Relaxed structures: Ir3Ni on amorphous SiO2

The learned potential PET-MAD made the oxide and the electrode by melting and quenching. DFT then relaxed the atoms toward forces of 0.1 eV/Å.

A periodic stack of oxide and electrode (Ir68Ni23O68Si34), relaxed in r2SCAN:
193
Lattice="10.5 0 0 0 10.5 0 0 0 26.4225" pbc="T T T"
O 4.423 0.015 0.111
Si 4.862 1.583 0.069
O 3.533 2.464 0.223
Si 1.688 7.64 0.189
O 1.263 6.075 0.296
O 5.873 8.317 0.259
O 7.783 3.671 0.524
O 8.329 9.389 0.542
Si 4.396 8.956 0.551
Si 2.216 2.949 1.002
O 5.972 1.848 1.213
Si 7.223 8.394 1.155
O 7.944 6.944 1.41
O 1.233 8.606 1.401
Si 7.344 2.58 1.685
O 1.548 1.726 1.806
O 8.486 1.444 1.962
O 2.645 4.097 2.058
O 4.135 8.952 2.151
O 6.725 8.855 2.627
Si 8.203 6.495 2.932
Si 0.982 9.122 2.939
O 9.958 9.759 2.865
O 7.011 3.256 3.139
Si 9.182 0.652 3.223
O 9.19 5.202 3.282
Si 5.254 9.172 3.27
Si 1.383 1.474 3.405
O 1.839 10.401 3.54
Si 2.997 3.958 3.635
O 6.801 6.286 3.746
O 5.425 0.203 3.764
O 10.33 1.614 3.84
O 4.522 3.477 3.792
O 1.414 7.813 3.795
O 9.107 7.453 3.945
O 2.155 2.663 4.199
O 2.774 5.423 4.269
O 8.052 0.412 4.355
Si 5.983 3.314 4.404
O 4.854 8.305 4.553
Si 9.599 6.039 4.679
Si 6.55 0.488 4.899
Si 1.919 6.687 4.878
O 0.528 5.925 5.324
Si 6.902 5.93 5.345
O 6.179 1.995 5.371
O 6.199 4.501 5.475
O 8.46 5.763 5.808
O 6.386 9.788 6.033
O 2.609 7.351 6.106
Si 5.278 8.456 6.13
O 6.241 7.081 6.286
Ir 3.532 8.242 7.652
Ni 9.149 7.873 7.862
Ni 6.881 10.416 7.882
Ir 5.538 2.151 8.005
Ir 1.813 10.383 8.105
Ni 5.674 6.6 8.276
Ir 4.043 4.306 8.355
Ir 4.325 10.406 8.496
Ir 9.565 10.101 8.565
Ni 10.414 6.032 8.693
Ir 8.188 1.843 8.827
Ir 2.91 2.061 8.806
Ni 1.099 8.102 8.772
Ni 6.787 4.125 8.869
Ir 0.289 1.807 9.02
Ir 7.971 6.237 9.223
Ir 1.468 4.157 9.341
Ir 3.04 6.399 9.281
Ni 7.218 8.587 9.332
Ir 9.29 4.03 9.404
Ir 4.821 8.194 9.992
Ir 6.146 0.801 10.061
Ir 4.978 3.095 10.329
Ir 9.571 8.074 10.349
Ni 5.23 5.671 10.382
Ir 1.212 9.928 10.495
Ir 1.084 6.511 10.844
Ir 8.335 10.346 10.78
Ir 3.752 10.47 11.034
Ir 1.811 1.976 11.18
Ir 9.267 2.231 11.287
Ir 7.498 4.729 11.262
Ir 2.953 4.491 11.378
Ni 7.032 7.19 11.376
Ni 2.752 8.25 11.603
Ir 6.175 9.467 11.848
Ir 0.355 4.247 11.889
Ir 6.736 2.378 12.152
Ni 10.229 0.077 12.296
Ir 9.276 6.315 12.344
Ir 4.793 7.052 12.522
Ir 4.063 2.027 12.589
Ir 5.226 4.42 12.615
Ir 0.476 8.284 12.739
Ni 8.48 8.793 12.715
Ir 2.056 0.135 13.096
Ni 8.25 0.814 13.182
Ir 2.334 6.25 13.179
Ni 8.737 3.808 13.313
Ir 4.212 9.451 13.516
Ir 0.131 2.141 13.551
Ir 2.245 3.611 13.747
Ir 7.087 5.81 13.779
Ni 6.507 8.184 14.011
Ir 5.926 0.817 14.171
Ni 0.156 5.31 14.218
Ir 6.652 3.378 14.693
Ir 9.116 7.447 14.688
Ni 4.758 5.082 14.917
Ir 0.122 9.958 14.864
Ir 3.82 7.392 15.02
Ir 4.257 2.596 15.136
Ir 8.016 9.828 15.126
Ir 1.164 7.515 15.164
Ir 1.946 1.464 15.275
Ir 8.757 2.063 15.35
Ir 8.594 4.808 15.678
Ir 2.366 5.282 15.728
Ir 0.435 3.471 15.887
Ir 5.317 9.407 15.878
Ir 2.642 9.544 15.892
Ir 6.234 6.97 16.256
Ir 6.756 0.922 16.772
Ir 4.164 0.844 17.154
Ir 8.756 7.102 17.157
Ir 9.307 0.467 17.262
Ir 2.827 3.027 17.257
Ir 5.536 3.126 17.269
Ir 4.453 5.469 17.337
Ir 0.362 8.934 17.286
Ni 1.314 0.728 17.456
Ir 2.475 7.259 17.519
Ni 7.009 5.083 17.636
Ir 7.284 9.032 17.552
Ni 8.098 2.858 17.664
Ni 4.746 8.14 17.884
Ni 0.035 2.586 18.049
Ir 9.509 4.819 18.027
Ir 1.515 4.949 18.086
Ni 2.777 9.596 18.353
Ir 0.203 6.954 18.791
O 2.795 9.903 20.307
O 2.795 2.272 20.487
O 4.137 4.763 20.464
O 7.338 0.587 20.56
O 4.522 7.516 20.623
O 9.39 9.257 20.788
O 5.297 2.475 20.972
Si 4.037 9.03 21.032
Si 2.395 0.841 21.116
Si 3.899 3.294 21.147
O 5.074 10.274 21.084
O 0.792 0.733 21.217
Si 6.004 1.089 21.35
Si 4.409 6.065 21.423
Si 8.058 9.955 21.474
Si 10.333 10.109 21.855
O 6.979 8.955 22.175
O 5.718 5.643 22.35
O 3.127 6.123 22.435
O 3.456 8.77 22.526
O 9.014 0.258 22.576
O 3.144 0.798 22.571
O 3.395 3.579 22.683
O 6.547 1.312 22.87
O 0.637 9.207 22.911
Si 3.558 10.034 23.533
Si 3.077 4.935 23.554
Si 6.372 8.852 23.702
Si 5.752 5.861 23.999
O 5.128 9.918 24.014
O 5.682 7.465 24.053
Si 6.915 1.851 24.344
O 7.862 3.161 24.303
O 1.659 4.952 24.326
O 4.362 5.193 24.548
O 7.746 8.963 24.539
Si 0.875 9.418 24.5
O 2.374 10.065 24.652
O 7.013 5.417 24.932
O 5.489 2.078 25.081
O 0.911 8.002 25.235
O 10.128 10.224 25.159
O 7.745 0.874 25.326
Si 8.103 4.296 25.448
O 9.633 4.888 25.415
Si 8.55 10.002 25.481
Si 0.752 4.898 25.694
O 1.11 3.494 26.396
O 3.277 7.965 26.354

A periodic stack of oxide and electrode (Ir68Ni23O68Si34), relaxed in r2SCAN:
193
Lattice="10.5 0 0 0 10.5 0 0 0 27.2863" pbc="T T T"
O 2.732 0.451 0.112
O 0.562 6.419 0.084
O 1.829 4.113 0.678
O 4.388 9.012 0.929
Si 5.806 8.274 1.133
O 9.18 8.109 1.151
Si 10.141 6.823 1.373
O 6.933 9.386 1.434
Si 3.339 10.162 1.361
O 9.278 5.471 1.648
O 9.146 0.171 1.973
O 0.804 1.881 1.981
O 2.084 9.376 2.017
Si 1.567 3.333 2.098
Si 8.413 9.229 2.067
O 4.069 0.796 2.247
O 5.653 7.16 2.332
O 9.007 2.862 2.517
O 0.555 7.281 2.645
Si 9.862 1.46 2.658
Si 9.513 4.381 2.836
O 2.958 3.081 2.862
O 0.627 4.271 3.029
O 3.088 7.093 3.016
Si 1.847 8.151 3.048
Si 3.71 1.782 3.464
Si 4.569 7.504 3.487
O 8.179 8.676 3.575
O 4.666 9.152 3.737
O 8.852 5.078 4.103
O 10.114 0.962 4.188
O 5.051 2.369 4.154
O 2.799 0.955 4.518
O 1.753 8.871 4.497
O 7.735 2.461 4.851
O 6.341 4.686 4.867
Si 6.218 3.044 4.997
O 4.844 7.231 5.088
Si 7.937 8.56 5.18
Si 7.801 5.36 5.278
Si 4.959 8.881 5.348
Si 2.331 10.14 5.35
O 7.855 6.963 5.569
Si 9.974 0.366 5.696
O 6.506 9.229 5.682
O 9.141 9.46 5.797
O 3.711 9.608 6.125
O 1.022 0.107 6.221
Si 8.063 2.622 6.538
O 8.334 4.37 6.491
O 9.24 1.473 6.634
O 6.257 2.548 6.588
Ni 1.027 6.453 8.34
Ni 3.809 0.843 8.597
Ir 5.655 2.615 8.633
Ir 8.034 3.852 8.605
Ir 1.362 1.582 8.787
Ir 0.649 4.066 8.928
Ni 4.931 4.997 9.071
Ir 7.587 8.372 9.123
Ir 3.219 3.153 9.205
Ir 9.373 5.984 9.247
Ir 2.468 8.148 9.302
Ir 10.223 8.449 9.34
Ir 6.068 10.409 9.333
Ni 5.055 7.923 9.352
Ir 2.735 5.618 9.852
Ir 6.79 6.171 9.99
Ir 7.613 1.838 10.216
Ni 1.301 10.082 10.281
Ir 3.849 9.939 10.526
Ir 10.206 1.531 10.706
Ni 6.452 3.917 10.717
Ir 8.637 10.03 10.723
Ni 4.971 1.851 10.837
Ir 9.271 3.933 10.788
Ni 1.016 7.16 11.002
Ni 1.223 3.789 11.224
Ir 2.425 1.574 11.265
Ir 8.865 7.414 11.31
Ni 3.85 3.78 11.502
Ir 3.573 7.562 11.573
Ir 6.242 8.089 11.607
Ir 6.191 0.123 11.954
Ir 5.375 5.622 12.218
Ni 0.009 9.146 12.161
Ni 10.455 5.564 12.339
Ni 2.45 5.444 12.388
Ir 7.93 5.266 12.579
Ir 8.393 1.35 12.694
Ir 2.433 9.816 12.756
Ir 6.242 2.994 12.997
Ir 0.453 0.987 13.156
Ir 9.809 3.431 13.259
Ir 8.154 9.331 13.292
Ir 4.127 1.41 13.36
Ir 1.944 3.057 13.463
Ir 1.442 7.421 13.463
Ir 4.771 9.22 13.688
Ni 4.096 4.144 13.871
Ir 9.365 7.103 13.902
Ir 3.889 6.735 14.095
Ir 6.511 7.314 14.059
Ni 6.49 0.769 14.336
Ir 0.186 9.389 14.652
Ir 6.482 4.899 14.811
Ir 1.918 5.199 14.889
Ir 8.036 2.853 15.045
Ni 8.849 0.47 15.186
Ir 2.195 0.683 15.173
Ni 2.626 8.682 15.264
Ir 9.789 4.91 15.388
Ir 0.239 2.391 15.467
Ir 5.264 2.682 15.542
Ni 4.593 0.058 15.714
Ir 7.04 9.264 15.733
Ni 2.736 3.047 15.945
Ir 0.582 7.193 15.968
Ir 8.025 6.755 16.102
Ir 4.208 5.131 16.172
Ir 4.883 7.886 16.181
Ir 9.335 9.011 16.849
Ir 6.912 1.2 16.921
Ir 7.883 4.433 17.183
Ir 9.587 1.147 17.492
Ni 1.579 1.62 17.524
Ir 4.07 1.571 17.55
Ir 1.71 5.118 17.495
Ir 2.972 9.654 17.454
Ir 10.278 3.555 17.723
Ir 5.973 6.012 17.77
Ir 9.818 6.091 17.935
Ir 5.726 3.461 18.095
Ir 5.46 9.719 18.085
Ni 7.285 8.021 18.178
Ir 1.503 7.672 18.305
Ir 0.7 10.06 18.41
Ir 4.005 7.555 18.549
Ni 7.978 2.485 18.727
Ir 3.78 4.972 18.691
Ir 7.883 10.255 18.893
Ni 5.889 1.297 19.294
Ir 9.573 8.285 19.25
O 10.06 3.39 20.243
O 1.906 2.21 20.843
O 4.5 1.162 21.109
Si 0.337 2.268 21.217
O 5.534 5.819 21.289
O 10.168 0.801 21.356
O 9.871 8.433 21.484
Si 3.342 2.306 21.553
O 3.937 3.784 21.615
Si 9.659 4.319 21.584
O 8.041 4.358 21.602
O 10.19 5.815 21.96
Si 6.943 5.458 22.077
Si 10.048 9.939 22.216
O 7.794 6.821 22.256
Si 4.66 4.98 22.427
Si 9.378 7.145 22.405
O 0.004 3.249 22.514
Si 4.329 0.448 22.611
O 3.577 9.515 22.663
O 3.234 1.621 23.043
O 0.928 9.798 23.033
O 8.699 9.946 23.138
O 6.061 4.715 23.283
O 3.522 5.62 23.347
O 5.639 0.529 23.542
Si 2.304 9.272 23.678
O 9.556 7.668 23.953
O 2.183 7.715 24.081
Si 8.554 8.899 24.403
O 9.643 1.844 24.567
Si 3.185 6.559 24.625
O 7.121 8.182 24.624
O 4.582 7.281 25.035
O 2.612 10.132 24.991
Si 5.674 0.686 25.175
O 7.124 1.291 25.606
O 4.365 1.534 25.643
O 1.651 2.007 25.65
Si 5.822 8.147 25.598
Si 8.732 1.015 25.685
O 8.926 9.877 25.654
Si 0.115 2.506 25.752
O 2.471 5.664 25.784
O 5.455 9.71 25.791
Si 2.846 0.947 25.891
O 0.234 4.125 25.924
Si 1.282 5.085 26.76
O 9.617 1.754 26.882
O 6.185 7.518 27.041

A periodic stack of oxide and electrode (Ir68Ni23O68Si34), relaxed in r2SCAN:
193
Lattice="10.5 0 0 0 10.5 0 0 0 27.4568" pbc="T T T"
O 0.392 1.395 0.194
Si 2.651 4.667 0.186
Si 1.146 8.843 0.322
Si 10.473 5.933 0.707
O 0.665 7.379 0.725
O 1.125 4.787 0.755
Si 3.694 2.195 1.335
O 3.555 3.827 1.256
O 5.886 7.813 1.276
O 1.137 9.822 1.607
Si 0.901 0.93 1.672
O 9.401 5.972 1.905
O 2.309 1.648 1.977
O 4.954 1.642 2.18
O 6.65 10.147 2.444
Si 6.381 8.541 2.638
O 10.259 1.29 2.764
O 7.816 7.871 3.067
Si 5.976 0.919 3.224
Si 8.96 6.737 3.259
O 5.116 8.373 3.68
O 6.931 2.07 3.863
O 10.351 7.237 3.99
O 10.044 3.461 4.242
O 8.325 5.564 4.168
Si 10.172 1.839 4.287
O 2.928 10.137 4.264
O 3.498 2.184 4.546
O 5.388 0.221 4.587
O 4.547 4.595 4.595
O 2.03 5.611 4.692
Si 4.363 9.455 4.667
O 0.998 1.342 5.014
Si 9.211 4.574 5.075
Si 2.559 0.976 5.171
O 8.873 1.328 5.176
Si 0.783 6.582 5.171
Si 4.434 3.153 5.415
Si 7.356 2.219 5.479
Si 3.384 5.284 5.524
O 8.06 3.724 5.88
O 10.251 5.517 5.911
O 1.511 7.75 6.024
O 5.799 2.585 6.059
O 4.09 8.85 6.133
O 3.421 3.905 6.537
O 3.732 6.467 6.516
O 2.948 0.879 6.692
Si 2.962 7.891 6.886
Ni 8.419 0.821 7.016
Ni 8.152 3.818 7.86
Ni 8.635 8.732 8.139
Ir 6.431 10.056 8.064
Ni 2.362 0.628 8.395
Ir 10.051 2.151 8.495
Ni 6.167 2.037 8.624
Ir 3.886 4.024 8.671
Ir 0.24 9.893 9.026
Ir 8.035 6.378 9.087
Ir 2.437 8.215 9.096
Ir 10.485 7.216 9.193
Ni 4.352 9.922 9.313
Ir 8.309 0.361 9.424
Ir 10.025 4.649 9.388
Ir 1.716 2.973 9.479
Ir 6.28 4.57 9.476
Ir 2.04 5.64 9.592
Ir 4.511 6.397 9.692
Ir 6.148 8.223 9.699
Ir 4.088 1.75 10.025
Ir 8.14 2.875 10.014
Ni 8.51 8.449 10.488
Ir 2.197 10.489 10.682
Ir 10.393 1.471 10.883
Ir 6.402 1.27 11.127
Ni 4.035 8.449 11.147
Ir 3.997 4.224 11.223
Ir 0.435 8.64 11.334
Ni 6.983 6.415 11.426
Ni 1.126 4.306 11.539
Ir 9.745 6.192 11.498
Ir 6.675 3.853 11.944
Ir 2.348 2.22 12.048
Ir 1.955 6.658 12.048
Ir 9.391 3.52 12.116
Ni 4.62 6.447 12.117
Ni 6.314 9.099 12.073
Ir 8.572 10.473 12.101
Ni 4.356 0.165 12.164
Ir 0.582 0.229 12.936
Ir 8.441 7.979 12.922
Ir 2.545 9.054 13.004
Ir 4.736 2.514 13.136
Ir 8.115 5.396 13.467
Ir 6.618 0.725 13.634
Ir 2.775 4.501 13.564
Ir 0.25 5.394 13.798
Ni 0.36 8.079 13.771
Ir 6.216 7.225 13.939
Ir 9.073 1.84 14.048
Ni 5.182 4.919 14.029
Ir 2.929 0.857 14.236
Ir 3.487 7.003 14.232
Ir 0.997 2.698 14.278
Ir 4.944 9.421 14.458
Ir 6.897 3.179 14.593
Ir 9.034 9.767 14.616
Ni 0.733 0.292 15.369
Ni 9.201 4.142 15.362
Ir 9.126 7.099 15.359
Ir 4.986 1.542 15.593
Ir 1.236 6.893 15.739
Ir 2.701 9.099 15.707
Ir 6.946 5.583 15.783
Ir 3.487 5.084 16.024
Ir 7.605 1.052 16.137
Ni 1.044 4.394 16.052
Ir 7.14 8.912 16.174
Ir 4.985 7.369 16.299
Ir 2.312 2.108 16.485
Ni 5.47 3.791 16.605
Ir 10.043 2.099 16.676
Ir 4.865 9.913 17.144
Ir 9.535 10.034 17.131
Ir 7.899 3.382 17.404
Ir 9.753 5.395 17.597
Ir 1.517 10.275 17.634
Ir 0.559 7.979 17.877
Ir 5.816 1.731 17.966
Ir 1.943 5.696 17.992
Ir 8.588 7.767 18.017
Ir 3.169 8.097 18.115
Ni 0.967 3.413 18.234
Ir 3.524 3.549 18.23
Ir 7.169 5.771 18.211
Ni 7.289 10.168 18.339
Ir 4.547 5.905 18.373
Ir 3.411 1.005 18.534
Ni 6.031 7.991 18.463
Ni 5.918 3.895 19.026
O 7.69 0.43 20.22
O 9.986 1.863 20.646
Si 9.24 0.449 20.939
O 10.246 9.677 20.888
O 0.145 6.954 21.146
O 0.659 4.244 21.291
Si 6.954 0.443 21.781
Si 10.404 2.894 21.83
O 6.021 9.618 21.764
Si 10.443 8.391 21.899
Si 0.712 5.702 22.033
O 8.481 0.498 22.392
O 2.203 6.125 22.533
O 6.137 1.526 22.701
O 9.114 3.399 22.711
O 9.033 8.306 22.68
O 3.969 8.096 22.775
O 0.846 2.045 22.856
O 1.277 8.546 22.853
Si 5.314 8.925 23.081
Si 2.52 7.543 23.279
O 10.267 5.61 23.36
O 6.521 7.985 23.656
Si 9.49 4.335 24.003
Si 8.092 8.338 23.976
O 4.902 10.172 24.053
Si 5.498 1.196 24.188
Si 0.701 2.059 24.477
O 4.456 2.333 24.656
O 8.097 9.791 24.652
O 0.08 3.508 24.885
O 8.215 4.8 24.887
O 2.589 7.316 24.886
O 10.193 0.952 25.049
O 8.72 7.336 25.044
O 2.087 1.667 25.171
O 6.522 1.135 25.441
Si 3.345 2.404 25.842
Si 8.354 6.056 25.929
Si 7.434 10.421 25.98
O 2.842 3.895 26.218
O 4.845 7.665 26.201
Si 3.268 7.448 26.357
Si 10.084 0.477 26.584
O 0.128 9.456 26.68
O 9.626 5.683 26.825
O 7.063 6.463 26.808
O 6.749 9.214 26.776
O 8.526 0.545 26.979
Si 6.147 7.772 27.141
O 2.621 8.717 27.126
O 3.825 1.695 27.228
O 3.127 6.165 27.325

A periodic stack of oxide and electrode (Ir68Ni23O68Si34), relaxed in r2SCAN:
193
Lattice="10.5 0 0 0 10.5 0 0 0 26.8211" pbc="T T T"
Si 7.619 2.988 0.292
O 6.328 3.974 0.264
O 0.474 1.841 0.585
Si 4.774 4.384 0.559
O 9.004 3.72 0.712
O 2.948 0.908 0.794
O 1.005 4.338 1.249
O 9.227 8.645 1.165
O 7.431 1.764 1.335
Si 10.39 3.161 1.334
O 4.141 3.184 1.43
O 4.57 5.742 1.436
Si 3.594 7.038 1.402
Si 3.804 1.69 1.918
O 2.152 6.622 1.986
O 5.167 0.847 2.104
O 10.011 6.314 2.076
Si 0.957 5.6 2.272
O 4.219 8.238 2.276
Si 9.461 7.765 2.504
Si 6.639 1.25 2.648
O 10.124 2.897 2.921
O 2.869 1.821 3.229
O 8.04 7.716 3.292
O 7.502 0.094 3.428
O 0.09 8.35 3.492
O 6.403 2.429 3.749
O 7.314 5.204 3.662
O 1.003 4.991 3.78
Si 4.498 8.427 3.842
O 0.756 0.288 3.908
Si 7.089 6.757 4.154
Si 0.158 3.685 4.25
O 5.602 7.313 4.263
O 4.971 9.917 4.256
Si 1.874 1.359 4.408
O 3.118 8.293 4.673
Si 0.226 9.45 4.662
O 1.124 2.656 5.04
Si 7.924 10.443 5.023
O 9.384 4.176 5.133
Si 7.892 4.764 5.148
O 9.266 9.653 5.275
Si 6.619 2.295 5.362
O 2.724 0.528 5.493
O 8.004 1.467 5.579
O 7.664 6.338 5.69
Si 2.752 9.414 5.824
Si 5.296 10.294 5.829
O 6.859 3.787 5.914
O 1.163 9.064 5.941
O 6.802 9.683 5.936
O 5.406 1.415 5.992
O 4.166 9.496 6.695
Ni 7.295 6.409 7.777
Ir 9.848 6.041 8.166
Ir 4.332 6.332 8.321
Ni 3.451 4.041 8.624
Ir 1.832 5.845 8.623
Ir 5.84 4.485 8.795
Ir 10.009 8.25 9.09
Ir 2.155 8.363 9.137
Ir 7.338 8.313 9.248
Ni 9.945 2.184 9.373
Ir 4.784 8.482 9.43
Ir 8.658 0.009 9.517
Ir 0.789 0.035 9.586
Ir 3.377 0.146 9.636
Ir 6.109 0.154 9.555
Ir 7.507 2.4 9.617
Ir 1.897 2.467 9.574
Ir 8.118 5.117 9.705
Ir 4.783 2.403 9.819
Ir 0.092 4.434 9.953
Ni 6.11 6.528 10.705
Ni 3.512 6.72 10.675
Ir 2.459 4.578 10.945
Ir 0.882 6.839 10.958
Ir 8.62 7.153 11.212
Ir 6.26 3.942 11.275
Ni 9.914 9.265 11.325
Ni 7.374 9.392 11.47
Ir 9.876 1.14 11.619
Ni 8.737 3.539 11.617
Ir 1.983 9.189 11.584
Ir 4.758 0.565 11.742
Ir 2.145 1.233 11.77
Ir 4.723 8.429 11.988
Ir 7.269 1.388 12.057
Ir 4.068 3.044 12.315
Ir 0.558 3.264 12.382
Ni 10.028 5.536 12.645
Ni 7.597 5.437 12.708
Ir 4.742 5.629 12.703
Ir 2.61 7.171 13.046
Ni 6.825 7.608 13.019
Ir 0.131 8.015 13.243
Ir 2.326 4.619 13.506
Ir 8.802 10.077 13.561
Ni 0.91 10.335 13.582
Ir 6.186 9.947 13.653
Ir 9.058 2.21 13.82
Ir 6.663 3.316 13.802
Ir 3.38 10.018 13.754
Ni 4.909 1.506 14.203
Ir 2.441 2.021 14.296
Ir 8.631 7.228 14.642
Ir 4.766 7.846 14.626
Ir 8.748 4.668 14.83
Ir 4.391 3.928 14.899
Ir 0.526 6.035 14.877
Ni 0.528 3.55 15
Ir 6.344 5.805 14.964
Ni 0.272 1.114 15.353
Ir 3.092 6.103 15.43
Ir 1.997 8.415 15.357
Ir 7.098 1.229 15.457
Ni 7.516 9.245 15.72
Ir 10.089 9.224 15.654
Ir 5.042 10.057 15.965
Ni 2.426 0.156 16.177
Ir 6.627 3.646 16.411
Ir 9.164 2.575 16.485
Ir 4.08 1.995 16.557
Ir 1.589 2.385 17.029
Ir 7.53 6.891 17.014
Ni 10.167 6.97 17.064
Ir 4.888 6.74 17.164
Ir 3.283 4.454 17.298
Ir 0.764 4.746 17.292
Ir 8.784 4.881 17.531
Ir 10.27 0.571 17.75
Ir 2.151 6.813 17.679
Ir 3.613 8.963 17.747
Ni 1.123 9.065 17.715
Ir 7.636 0.548 17.8
Ir 8.889 8.891 17.939
Ir 6.255 8.857 17.987
Ir 5.022 0.548 18.392
Ni 2.357 0.556 18.539
Ni 6.452 5.223 18.451
Ir 7.628 2.84 18.616
Ir 4.977 3.1 18.618
Ni 10.174 2.895 18.699
Ni 0.081 7.626 19.265
O 5.88 4.442 20.125
Si 3.645 2.546 20.381
O 2.462 1.244 20.561
O 10.332 2.411 20.937
O 2.388 3.56 20.935
O 7.556 2.507 20.995
Si 1.44 2.307 21.346
Si 6.145 3.413 21.325
O 10.274 8.125 21.25
O 9.015 0.192 21.38
Si 8.917 1.812 21.59
O 4.813 2.513 21.603
O 8.494 5.957 21.906
Si 9.733 9.485 22.157
Si 9.514 7.112 22.375
O 6.455 4.322 22.633
O 1.441 1.992 22.933
O 8.784 8.46 23.016
Si 7.558 5.364 23.136
O 8.814 2.084 23.167
O 0.343 10.056 23.187
O 0.027 6.422 23.425
O 2.368 4.216 23.79
O 7.041 6.706 23.844
Si 1.511 2.924 24.242
O 8.475 4.559 24.183
O 3.521 6.516 24.338
Si 8.926 3.037 24.468
O 5.189 8.552 24.671
O 0.001 3.134 24.8
O 1.275 8.204 24.795
Si 0.607 9.666 24.754
Si 0.487 6.797 24.948
Si 2.846 5.191 24.973
Si 6.514 7.62 25.052
Si 4.276 7.425 25.436
O 1.568 0.118 25.571
O 2.318 2.444 25.552
O 7.965 2.427 25.617
O 1.434 5.697 25.628
O 9.723 9.681 25.586
O 9.712 7.051 25.907
O 7.522 8.457 25.946
O 3.871 4.558 26.039
O 5.624 6.623 25.987
Si 9.056 8.458 26.396
Si 1.794 1.332 26.596
O 3.371 7.68 26.739
